Relaxed structures from a DFT study of MoCl5 adsorbed on hydroxylated wurtzite ZnO(10-10), with 3.0 terminal OH, 3.0 bridging OH and 3.0 H2O per nm²

They can include metastable forms and reference structures, such as a clean host or a free molecule. Learned potentials proposed many of the starting structures, and made any amorphous part.

A slab (H32O80Zn64), relaxed in r2SCAN+rVV10 with the first 88 atoms held:
176
Lattice="12.9027 0 0 0 10.3924 0 0 0 31" pbc="T T F"
H 1.854 4.167 5.003
H 8.318 4.17 5.008
H 1.847 9.373 5
H 8.319 9.37 5.009
H 6.069 4.037 5.57
H 12.515 4.037 5.569
H 6.075 9.238 5.571
H 12.517 9.236 5.568
O 1.286 4.003 5.761
O 5.088 4.026 5.765
O 7.744 4.007 5.762
O 11.533 4.026 5.764
O 1.282 9.206 5.76
O 5.092 9.226 5.764
O 7.747 9.205 5.763
O 11.533 9.224 5.76
H 4.942 3.122 6.176
H 11.389 3.121 6.174
H 4.946 8.321 6.171
H 11.388 8.32 6.169
H 1.544 2.453 6.562
H 7.999 2.456 6.565
H 1.546 7.647 6.561
H 8.002 7.651 6.565
O 4.84 1.925 7.349
O 11.291 1.925 7.347
Zn 1.596 5.087 7.326
Zn 8.048 5.091 7.327
O 4.841 7.121 7.347
O 11.292 7.121 7.347
Zn 1.595 10.286 7.326
Zn 8.048 10.287 7.33
Zn 4.858 0.016 7.388
Zn 11.307 0.016 7.384
O 1.598 1.899 7.387
O 8.049 1.902 7.389
Zn 4.857 5.213 7.388
Zn 11.308 5.212 7.388
O 1.599 7.095 7.386
O 8.051 7.097 7.39
Zn 3.285 2.573 8.286
Zn 6.37 2.577 8.334
Zn 9.738 2.574 8.288
Zn 12.822 2.575 8.333
O 3.223 4.545 8.29
O 9.675 4.546 8.292
Zn 3.287 7.769 8.285
Zn 6.372 7.772 8.333
Zn 9.739 7.77 8.288
Zn 12.823 7.772 8.332
O 3.223 9.742 8.289
O 9.676 9.742 8.292
O 0.008 4.541 8.365
O 6.46 4.542 8.366
O 0.007 9.737 8.365
O 6.46 9.737 8.367
O 3.217 1.942 10.145
O 9.669 1.943 10.146
O 3.217 7.139 10.144
O 9.669 7.139 10.147
O 0 1.941 10.18
O 6.451 1.942 10.181
Zn 0.002 5.164 10.217
Zn 3.221 5.161 10.169
Zn 6.453 5.164 10.218
Zn 9.673 5.161 10.171
O 0 7.138 10.18
O 6.451 7.138 10.181
Zn 0.001 10.359 10.217
Zn 3.221 10.357 10.169
Zn 6.452 10.36 10.218
Zn 9.673 10.357 10.171
Zn 1.617 2.58 11.08
Zn 4.825 2.575 11.082
Zn 8.068 2.58 11.08
Zn 11.278 2.576 11.082
O 1.624 4.546 11.136
O 4.824 4.545 11.131
O 8.075 4.546 11.136
O 11.277 4.545 11.132
Zn 1.617 7.777 11.079
Zn 4.826 7.771 11.081
Zn 8.068 7.777 11.08
Zn 11.279 7.772 11.082
O 1.623 9.742 11.136
O 4.824 9.74 11.131
O 8.075 9.743 11.136
O 11.276 9.74 11.132
O 4.811 7.137 12.942
O 11.303 7.149 12.948
O 1.597 7.161 12.942
Zn 1.631 0.012 12.983
Zn 8.054 0 12.995
Zn 11.288 0.014 12.974
O 1.624 1.977 12.963
O 4.844 1.962 12.952
O 8.06 1.967 12.959
O 11.268 1.984 12.975
Zn 1.603 5.193 12.978
Zn 4.822 5.16 12.986
Zn 8.064 5.179 12.993
Zn 11.283 5.176 12.98
O 8.07 7.16 12.976
Zn 4.842 10.39 12.983
Zn 0.008 2.575 13.898
Zn 6.445 2.566 13.944
Zn 9.641 2.584 13.943
O 3.199 4.54 13.88
O 6.451 4.552 13.902
O 9.681 4.567 13.939
O 12.892 4.553 13.917
Zn 0.005 7.806 13.894
Zn 3.204 7.799 13.879
Zn 6.407 7.759 13.855
Zn 9.715 7.798 13.858
O 6.452 9.723 13.914
O 0.006 9.778 13.895
O 3.229 9.768 13.917
O 9.678 9.764 13.913
Zn 3.249 2.566 13.953
Zn 0.011 5.238 15.729
Zn 3.252 5.172 15.72
O 3.185 7.144 15.704
O 0 7.179 15.746
Zn 3.326 0.048 15.767
Zn 9.785 0.042 15.754
O 6.449 1.921 15.772
O 0.006 1.983 15.779
O 3.29 1.996 15.807
O 9.632 2.01 15.821
Zn 6.336 5.118 15.774
Zn 9.718 5.204 15.771
O 6.397 7.122 15.765
O 9.733 7.166 15.758
Zn 6.334 10.389 15.777
Zn 12.873 10.39 15.755
Zn 8.055 7.811 16.29
O 8.072 4.599 16.62
O 8.075 9.701 16.608
Zn 11.295 2.553 16.726
O 1.585 4.514 16.7
O 11.318 4.535 16.742
O 4.764 4.581 16.7
Zn 4.762 7.795 16.716
O 1.63 9.713 16.673
O 4.825 9.691 16.736
O 11.319 9.746 16.706
Zn 1.666 2.513 16.762
Zn 1.617 7.715 16.753
Zn 11.344 7.839 16.826
Zn 7.982 2.362 16.981
Zn 5.024 2.686 17.028
H 1.657 5.122 17.5
H 11.346 5.191 17.54
H 8.231 10.21 17.49
H 1.635 10.28 17.498
H 7.867 4.626 17.571
H 11.378 0.511 17.909
H 4.683 5.697 17.859
H 4.604 0.439 17.967
O 11.476 6.549 18.246
O 8.659 1.005 18.345
O 1.776 1.375 18.315
O 6.673 3.172 18.259
O 1.854 6.583 18.291
O 4.553 6.598 18.312
O 4.428 1.308 18.428
O 11.203 1.395 18.357
H 10.207 1.296 18.531
H 3.59 6.611 18.547
H 3.44 1.334 18.556
H 1.118 6.652 18.908
H 1.136 1.526 19.016
H 10.959 6.705 19.04
H 6.545 2.746 19.11
H 8.149 1.077 19.156
